Relaxed structures from a DFT study of Mo(HCl)NCl adsorbed on Mo/N-terminated β-Mo2N(001)

They can include metastable forms and reference structures, such as a clean host or a free molecule. Learned potentials proposed many of the starting structures, and made any amorphous part.

A slab (Cl2HMo73N37), relaxed in rev-vdW-DF2 with the first 72 atoms held:
113
Lattice="12.0037 0 0 -3.0009 9.0027 0 0 0 27.5" pbc="T T F"
Mo 1.511 1.5 6
Mo 7.512 1.5 6
Mo -1.49 4.501 6
Mo 4.511 4.501 6
Mo 1.51 7.502 6
Mo 7.512 7.502 6
N 0.01 0 6.094
N 6.012 0 6.094
N 3.011 3.001 6.094
N 9.013 3.001 6.094
N 0.01 6.002 6.094
N 6.012 6.002 6.094
Mo 4.511 1.5 6.189
Mo 10.513 1.5 6.189
Mo 1.511 4.501 6.189
Mo 7.512 4.501 6.189
Mo -1.49 7.502 6.189
Mo 4.511 7.502 6.189
Mo 3.011 0 7.997
Mo 9.013 0 7.997
Mo 0.01 3.001 7.997
Mo 6.012 3.001 7.997
Mo 3.011 6.002 7.997
Mo 9.013 6.002 7.997
N 1.511 1.5 8.091
N 7.512 1.5 8.091
N -1.49 4.501 8.091
N 4.511 4.501 8.091
N 1.51 7.502 8.091
N 7.512 7.502 8.091
Mo 0.01 0 8.185
Mo 6.012 0 8.185
Mo 3.011 3.001 8.185
Mo 9.013 3.001 8.185
Mo 0.01 6.002 8.185
Mo 6.012 6.002 8.185
Mo 4.511 1.5 9.993
Mo 10.513 1.5 9.993
Mo 1.511 4.501 9.993
Mo 7.512 4.501 9.993
Mo -1.49 7.502 9.993
Mo 4.511 7.502 9.993
N 3.011 0 10.088
N 9.013 0 10.088
N 0.01 3.001 10.088
N 6.012 3.001 10.088
N 3.011 6.002 10.088
N 9.013 6.002 10.088
Mo 1.511 1.5 10.182
Mo 7.512 1.5 10.182
Mo -1.49 4.501 10.182
Mo 4.511 4.501 10.182
Mo 1.51 7.502 10.182
Mo 7.512 7.502 10.182
Mo 0.01 0 11.99
Mo 6.012 0 11.99
Mo 3.011 3.001 11.99
Mo 9.013 3.001 11.99
Mo 0.01 6.002 11.99
Mo 6.012 6.002 11.99
N 4.511 1.5 12.084
N 10.513 1.5 12.084
N 1.511 4.501 12.084
N 7.512 4.501 12.084
N -1.49 7.502 12.084
N 4.511 7.502 12.084
Mo 3.011 0 12.178
Mo 9.013 0 12.178
Mo 0.01 3.001 12.178
Mo 6.012 3.001 12.178
Mo 3.011 6.002 12.178
Mo 9.013 6.002 12.178
N 5.997 0.019 14.047
N 3.008 3.004 14.049
N 5.999 6.012 14.043
Mo 7.541 1.5 14.127
N 9.026 2.991 14.055
Mo 4.507 4.535 14.118
N 0.008 5.998 14.056
N -2.979 8.981 14.052
Mo 1.521 1.491 14.153
Mo 4.455 1.457 14.25
Mo 7.522 4.517 14.242
Mo 10.507 4.48 14.158
Mo 1.495 7.514 14.154
Mo 7.497 7.483 14.158
Mo 10.513 1.478 14.255
Mo 1.514 4.506 14.259
Mo -1.451 7.531 14.262
Mo 4.511 7.521 14.252
Mo 0.008 0.046 16.041
Mo 3.017 0.009 15.979
Mo 9.019 0 15.981
Mo 0.014 3.002 15.979
Mo 2.973 3.002 16.042
Mo 0.056 6.003 16.048
Mo 3.01 6.012 15.974
Mo 3.023 8.966 16.035
Mo 6.016 3.003 16.104
Mo 8.923 3.086 16.107
Mo 6.11 5.908 16.125
Mo 9.042 6.013 16.057
N 4.441 4.539 16.242
N 7.533 1.443 16.261
N 1.52 1.494 16.349
N -1.431 4.479 16.273
N 1.503 7.523 16.348
N 7.518 7.549 16.277
Mo 7.408 4.502 17.91
N 6.196 3.192 18.056
Cl 9.202 6.112 18.577
Cl 6.64 5.007 20.533
H 7.458 5.978 20.804

A slab (Cl2HMo73N37), relaxed in rev-vdW-DF2 with the first 72 atoms held:
113
Lattice="12.0037 0 0 -3.0009 9.0027 0 0 0 27.5" pbc="T T F"
Mo 1.511 1.5 6
Mo 7.512 1.5 6
Mo -1.49 4.501 6
Mo 4.511 4.501 6
Mo 1.51 7.502 6
Mo 7.512 7.502 6
N 0.01 0 6.094
N 6.012 0 6.094
N 3.011 3.001 6.094
N 9.013 3.001 6.094
N 0.01 6.002 6.094
N 6.012 6.002 6.094
Mo 4.511 1.5 6.189
Mo 10.513 1.5 6.189
Mo 1.511 4.501 6.189
Mo 7.512 4.501 6.189
Mo -1.49 7.502 6.189
Mo 4.511 7.502 6.189
Mo 3.011 0 7.997
Mo 9.013 0 7.997
Mo 0.01 3.001 7.997
Mo 6.012 3.001 7.997
Mo 3.011 6.002 7.997
Mo 9.013 6.002 7.997
N 1.511 1.5 8.091
N 7.512 1.5 8.091
N -1.49 4.501 8.091
N 4.511 4.501 8.091
N 1.51 7.502 8.091
N 7.512 7.502 8.091
Mo 0.01 0 8.185
Mo 6.012 0 8.185
Mo 3.011 3.001 8.185
Mo 9.013 3.001 8.185
Mo 0.01 6.002 8.185
Mo 6.012 6.002 8.185
Mo 4.511 1.5 9.993
Mo 10.513 1.5 9.993
Mo 1.511 4.501 9.993
Mo 7.512 4.501 9.993
Mo -1.49 7.502 9.993
Mo 4.511 7.502 9.993
N 3.011 0 10.088
N 9.013 0 10.088
N 0.01 3.001 10.088
N 6.012 3.001 10.088
N 3.011 6.002 10.088
N 9.013 6.002 10.088
Mo 1.511 1.5 10.182
Mo 7.512 1.5 10.182
Mo -1.49 4.501 10.182
Mo 4.511 4.501 10.182
Mo 1.51 7.502 10.182
Mo 7.512 7.502 10.182
Mo 0.01 0 11.99
Mo 6.012 0 11.99
Mo 3.011 3.001 11.99
Mo 9.013 3.001 11.99
Mo 0.01 6.002 11.99
Mo 6.012 6.002 11.99
N 4.511 1.5 12.084
N 10.513 1.5 12.084
N 1.511 4.501 12.084
N 7.512 4.501 12.084
N -1.49 7.502 12.084
N 4.511 7.502 12.084
Mo 3.011 0 12.178
Mo 9.013 0 12.178
Mo 0.01 3.001 12.178
Mo 6.012 3.001 12.178
Mo 3.011 6.002 12.178
Mo 9.013 6.002 12.178
N 2.997 3.014 14.044
N 6.028 5.983 14.046
N 0.012 0.005 14.056
Mo 7.52 1.467 14.125
N 9.017 2.997 14.051
Mo 4.484 4.499 14.119
N -0.004 6.025 14.051
N 3.022 8.994 14.054
Mo 1.521 1.522 14.162
Mo 4.494 1.492 14.242
Mo -1.5 4.51 14.154
Mo 7.568 4.545 14.249
Mo 1.524 7.519 14.153
Mo 7.527 7.49 14.153
Mo 10.512 1.496 14.26
Mo 1.509 4.522 14.253
Mo -1.532 7.473 14.263
Mo 4.511 7.484 14.252
Mo 0.008 2.998 15.981
Mo 9.048 2.998 16.043
Mo 0.015 5.954 16.039
Mo 3.004 6.003 15.977
Mo 6.002 6.043 16.035
Mo 9.006 5.992 15.979
Mo 6.01 8.993 15.977
Mo 8.97 8.997 16.049
Mo 5.916 0.084 16.105
Mo 3.111 2.914 16.126
Mo 6.02 2.988 16.104
Mo -0.012 8.984 16.057
N 4.491 4.562 16.246
N 1.449 1.518 16.278
N 7.579 1.462 16.256
N -1.5 4.507 16.348
N 1.509 7.459 16.272
N 7.521 7.483 16.349
Mo 4.511 1.606 17.91
N 5.827 2.813 18.055
Cl -0.109 8.823 18.577
Cl 4.02 2.375 20.534
H 3.05 1.559 20.816

A slab (Cl2HMo73N37), relaxed in rev-vdW-DF2 with the first 72 atoms held:
113
Lattice="12.0037 0 0 -3.0009 9.0027 0 0 0 27.5" pbc="T T F"
Mo 1.511 1.5 6
Mo 7.512 1.5 6
Mo -1.49 4.501 6
Mo 4.511 4.501 6
Mo 1.51 7.502 6
Mo 7.512 7.502 6
N 0.01 0 6.094
N 6.012 0 6.094
N 3.011 3.001 6.094
N 9.013 3.001 6.094
N 0.01 6.002 6.094
N 6.012 6.002 6.094
Mo 4.511 1.5 6.189
Mo 10.513 1.5 6.189
Mo 1.511 4.501 6.189
Mo 7.512 4.501 6.189
Mo -1.49 7.502 6.189
Mo 4.511 7.502 6.189
Mo 3.011 0 7.997
Mo 9.013 0 7.997
Mo 0.01 3.001 7.997
Mo 6.012 3.001 7.997
Mo 3.011 6.002 7.997
Mo 9.013 6.002 7.997
N 1.511 1.5 8.091
N 7.512 1.5 8.091
N -1.49 4.501 8.091
N 4.511 4.501 8.091
N 1.51 7.502 8.091
N 7.512 7.502 8.091
Mo 0.01 0 8.185
Mo 6.012 0 8.185
Mo 3.011 3.001 8.185
Mo 9.013 3.001 8.185
Mo 0.01 6.002 8.185
Mo 6.012 6.002 8.185
Mo 4.511 1.5 9.993
Mo 10.513 1.5 9.993
Mo 1.511 4.501 9.993
Mo 7.512 4.501 9.993
Mo -1.49 7.502 9.993
Mo 4.511 7.502 9.993
N 3.011 0 10.088
N 9.013 0 10.088
N 0.01 3.001 10.088
N 6.012 3.001 10.088
N 3.011 6.002 10.088
N 9.013 6.002 10.088
Mo 1.511 1.5 10.182
Mo 7.512 1.5 10.182
Mo -1.49 4.501 10.182
Mo 4.511 4.501 10.182
Mo 1.51 7.502 10.182
Mo 7.512 7.502 10.182
Mo 0.01 0 11.99
Mo 6.012 0 11.99
Mo 3.011 3.001 11.99
Mo 9.013 3.001 11.99
Mo 0.01 6.002 11.99
Mo 6.012 6.002 11.99
N 4.511 1.5 12.084
N 10.513 1.5 12.084
N 1.511 4.501 12.084
N 7.512 4.501 12.084
N -1.49 7.502 12.084
N 4.511 7.502 12.084
Mo 3.011 0 12.178
Mo 9.013 0 12.178
Mo 0.01 3.001 12.178
Mo 6.012 3.001 12.178
Mo 3.011 6.002 12.178
Mo 9.013 6.002 12.178
N 9.003 2.997 14.048
N -2.991 9.001 14.046
N 3.013 8.984 14.022
Mo 1.526 1.488 14.084
Mo 7.484 1.489 14.14
N 3.01 3.003 14.076
N 0.002 6.009 14.061
N 6.027 5.984 14.056
Mo 4.497 1.458 14.239
Mo 4.498 4.461 14.183
Mo 10.496 4.518 14.159
Mo 7.577 4.553 14.233
Mo 1.496 7.544 14.164
Mo 7.527 7.499 14.16
Mo 10.508 1.505 14.252
Mo 1.531 4.511 14.263
Mo -1.527 7.472 14.251
Mo 4.52 7.474 14.254
Mo 9.027 0.001 15.971
Mo -0.008 3.03 15.958
Mo 9.074 3.002 16.042
Mo 3.019 5.988 15.992
Mo 5.997 6.022 16.042
Mo 9.025 6.017 15.98
Mo 8.939 8.96 16.044
Mo 3.043 0.118 16.111
N 1.359 1.516 16.141
Mo 3.107 2.902 16.149
Mo 6.082 3.052 16.06
Mo 0.022 5.976 16.053
Mo 2.935 8.975 16.137
N 7.601 1.469 16.236
N 4.502 4.553 16.318
N 1.486 7.434 16.316
N -1.505 4.532 16.355
N 7.496 7.458 16.362
N 3.34 1.478 17.697
Mo 5.125 1.476 17.932
Cl 6.556 3.391 18.549
Cl 6.065 0.272 19.936
H 6.184 1.135 20.931

A slab (Cl2HMo73N37), relaxed in rev-vdW-DF2 with the first 72 atoms held:
113
Lattice="12.0037 0 0 -3.0009 9.0027 0 0 0 27.5" pbc="T T F"
Mo 1.511 1.5 6
Mo 7.512 1.5 6
Mo -1.49 4.501 6
Mo 4.511 4.501 6
Mo 1.51 7.502 6
Mo 7.512 7.502 6
N 0.01 0 6.094
N 6.012 0 6.094
N 3.011 3.001 6.094
N 9.013 3.001 6.094
N 0.01 6.002 6.094
N 6.012 6.002 6.094
Mo 4.511 1.5 6.189
Mo 10.513 1.5 6.189
Mo 1.511 4.501 6.189
Mo 7.512 4.501 6.189
Mo -1.49 7.502 6.189
Mo 4.511 7.502 6.189
Mo 3.011 0 7.997
Mo 9.013 0 7.997
Mo 0.01 3.001 7.997
Mo 6.012 3.001 7.997
Mo 3.011 6.002 7.997
Mo 9.013 6.002 7.997
N 1.511 1.5 8.091
N 7.512 1.5 8.091
N -1.49 4.501 8.091
N 4.511 4.501 8.091
N 1.51 7.502 8.091
N 7.512 7.502 8.091
Mo 0.01 0 8.185
Mo 6.012 0 8.185
Mo 3.011 3.001 8.185
Mo 9.013 3.001 8.185
Mo 0.01 6.002 8.185
Mo 6.012 6.002 8.185
Mo 4.511 1.5 9.993
Mo 10.513 1.5 9.993
Mo 1.511 4.501 9.993
Mo 7.512 4.501 9.993
Mo -1.49 7.502 9.993
Mo 4.511 7.502 9.993
N 3.011 0 10.088
N 9.013 0 10.088
N 0.01 3.001 10.088
N 6.012 3.001 10.088
N 3.011 6.002 10.088
N 9.013 6.002 10.088
Mo 1.511 1.5 10.182
Mo 7.512 1.5 10.182
Mo -1.49 4.501 10.182
Mo 4.511 4.501 10.182
Mo 1.51 7.502 10.182
Mo 7.512 7.502 10.182
Mo 0.01 0 11.99
Mo 6.012 0 11.99
Mo 3.011 3.001 11.99
Mo 9.013 3.001 11.99
Mo 0.01 6.002 11.99
Mo 6.012 6.002 11.99
N 4.511 1.5 12.084
N 10.513 1.5 12.084
N 1.511 4.501 12.084
N 7.512 4.501 12.084
N -1.49 7.502 12.084
N 4.511 7.502 12.084
Mo 3.011 0 12.178
Mo 9.013 0 12.178
Mo 0.01 3.001 12.178
Mo 6.012 3.001 12.178
Mo 3.011 6.002 12.178
Mo 9.013 6.002 12.178
N 3.011 2.996 14.047
N 9.011 2.987 14.042
N 0.008 5.995 14.049
N 6.003 0.011 14.068
Mo -1.494 4.479 14.102
Mo 4.523 4.49 14.081
N 6.001 6.01 14.07
N -2.972 8.984 14.059
Mo 1.52 1.508 14.166
Mo 7.49 1.549 14.175
Mo 10.546 1.468 14.236
Mo 7.488 4.466 14.229
Mo 1.487 7.524 14.161
Mo 7.481 7.489 14.16
Mo -1.421 7.554 14.23
Mo 4.489 1.479 14.258
Mo 1.498 4.488 14.258
Mo 4.531 7.522 14.26
Mo 3.008 0.004 15.986
Mo 0.012 3.004 15.971
Mo 2.966 2.954 16.044
Mo 0.07 6.018 16.044
Mo 2.977 6.028 15.953
Mo -2.963 8.992 16.046
Mo 6 8.984 15.984
Mo 9.029 2.881 16.104
Mo 6.049 3.139 16.1
N 4.365 4.54 16.14
Mo 6.134 5.931 16.138
Mo 9.009 5.996 16.05
Mo 3.025 8.972 16.06
N -1.415 4.5 16.207
N 7.462 1.458 16.316
N 7.498 7.592 16.316
N 1.499 1.474 16.361
N 1.496 7.542 16.359
N 6.387 4.545 17.671
Mo 8.172 4.61 17.899
Cl 9.516 2.649 18.584
Cl 9.159 5.793 19.901
H 9.339 4.896 20.852
